Computed properties of CaMnSe2O8 (C2/m)

CaMnSe2O8 was built from BaCoS2O8 (C2/m; itself a constructed crystal) by replacing Ba by Ca, then replacing Co by Mn, then replacing S by Se.

We optimised the atoms and lattice with plane-wave HSE06 in our DFT code, keeping the symmetry. For comparison we relaxed it with r2SCAN (our DFT code) and local-orbital LDA+U (SIESTA; U = 4 eV on Mn 3d).

Computing times, on virtual CPUs of a shared AMD EPYC server
Method | k-points | One run
HSE06 (our DFT code) | 5×5×3 | 57 s on 4 CPUs
r2SCAN (our DFT code) | 5×5×3 | 91 s on 1 CPU
LDA+U (SIESTA) | 5×5×3 | not given
r2SCAN+rVV10 (our DFT code) | 5×5×3 | 38 s on 1 CPU
SCAN+rVV10 (VASP) | 5×5×3 | not given
r2SCAN0 (our DFT code) | 4×4×3 | 2.4 min on 2 CPUs
PBEsol+DMFT (w2dynamics) | 8×8×6 | not given
One run is the wall time to compute the 12-atom cell from scratch, at fixed geometry with those k-points, plus any analysis of its bands, orbitals and charges, which differs between methods. Semilocal runs correct the energies, forces and stresses of r2SCAN0 (our DFT code) for a coarse k-mesh, and a single run's time leaves them out. DMFT's k-points and times are for primitive cells, which can have fewer atoms, and one run covers its bands and all the iterations of its loop.

The formation energy's elemental references include antiferromagnetic fcc Mn. Bulk CaMnSe2O8 was computed with parallel spins. At its relaxed geometry under PBEsol, the lower of two antiparallel starts ends within 15 meV per magnetic atom, so the true order is left open.

Property | HSE06 | r2SCAN | LDA+U
Band gap (eV) | 4.07 | 2.09 | n/a
Formation energy (eV/atom) | −1.430 | −1.494 | n/a
Spin moment per atom (μB) | 0.42 | 0.42 | 0.42
Volume per atom (Å³) | 14.44 | 14.07 | 13.16

r2SCAN0 typically makes a semiconductor's gap 0.7 eV too wide. The hybrid r2SCAN0 in our DFT code disagrees on the band gap, giving 5.34 eV. PBEsol in our DFT code disagrees on the band gap, giving 1.02 eV. Dynamical mean-field theory (PBEsol+DMFT in w2dynamics; U = 6.8 eV and J = 0.76 eV on Mn d; a static U of 8 eV on O p and 3 eV on Se p) describes the paramagnet at 600 K. Such results depend on U and J, and a gap is typically 0.6 eV off. The paramagnet is an insulator, whose states are 65% Mn d just below the gap and 0% just above. It has a gap of about 3.8 eV and unscreened d moments of up to 4.9 μB.

At 0 K, HSE06 finds no imaginary vibration at the zone centre.

The crystal is monoclinic (C2/m). Its primitive cell in extended XYZ format, in Å:
12
Lattice="4.2594 -2.7973 0.1102 4.2594 2.7973 0.1102 -0.3553 0 7.2603" pbc="T T T"
O 1.869 0 4.077
O 6.295 0 3.404
O 1.92 0 6.799
O 6.243 0 0.682
O 4.434 -1.348 2.055
O 3.73 1.348 5.426
O 3.73 -1.348 5.426
O 4.434 1.348 2.055
Se 2.773 0 5.42
Se 5.391 0 2.061
Mn -0.178 0 3.63
Ca 0 0 0